Relaxed crystal structures

Mg3BN3 (P63/mmc), relaxed in r2SCANh:
{"group": "P6_3/mmc", "cell": {"a": 3.528, "c": 15.976}, "sites": [["Mg", "2b", 0, 0, 0.25], ["Mg", "4f", "1/3", "2/3", 0.1228], ["B", "2a", 0, 0, 0], ["N", "2c", "1/3", "2/3", 0.25], ["N", "4e", 0, 0, 0.0836]]}

Mg8ZnN6 (Fmmm), relaxed in r2SCAN:
{"group": "Fmmm", "cell": {"a": 5.508, "b": 10.797, "c": 16.516}, "sites": [["Mg", "8f", 0.25, 0.25, 0.25], ["Mg", "8i", 0, 0, 0.3379], ["Mg", "16j", 0.25, 0.25, 0.084], ["Zn", "4a", 0, 0, 0], ["N", "8h", 0, 0.1695, 0], ["N", "16m", 0, 0.1776, 0.334]]}

Mg3N2 (I4/mmm), relaxed in r2SCAN:
{"group": "I4/mmm", "cell": {"a": 3.89, "c": 10.992}, "sites": [["Mg", "2a", 0, 0, 0], ["Mg", "4d", 0, 0.5, 0.25], ["N", "4e", 0, 0, 0.1755]]}

MgAl2SiN4 (Pc), relaxed in r2SCAN:
{"group": "Pn", "cell": {"a": 6.207, "b": 5.421, "c": 4.99, "beta": 90.04}, "sites": [["Mg", "2a", 0.125, 0.8337, 0], ["Al", "2a", 0.6232, 0.8237, 0.0086], ["Si", "2a", 0.3739, 0.3345, 0.012], ["Al", "2a", 0.8731, 0.3433, 0.0089], ["N", "2a", 0.1105, 0.8343, 0.424], ["N", "2a", 0.6364, 0.801, 0.3872], ["N", "2a", 0.3581, 0.3399, 0.3611], ["N", "2a", 0.8898, 0.3646, 0.3872]]}

Mg3BN3 (P63cm), relaxed in r2SCAN:
{"group": "P6_3cm", "cell": {"a": 6.12, "c": 16.014}, "sites": [["Mg", "2a", 0, 0, 0.265], ["Mg", "4b", "1/3", "2/3", 0.2482], ["Mg", "6c", 0.3236, 0, 0.1271], ["Mg", "6c", 0.3436, 0, 0.3814], ["B", "2a", 0, 0, 0.9969], ["B", "4b", "1/3", "2/3", 0.0084], ["N", "6c", 0.3332, 0, 0.2543], ["N", "2a", 0, 0, 0.0805], ["N", "2a", 0, 0, 0.9134], ["N", "4b", "1/3", "2/3", 0.092], ["N", "4b", "1/3", "2/3", 0.9248]]}
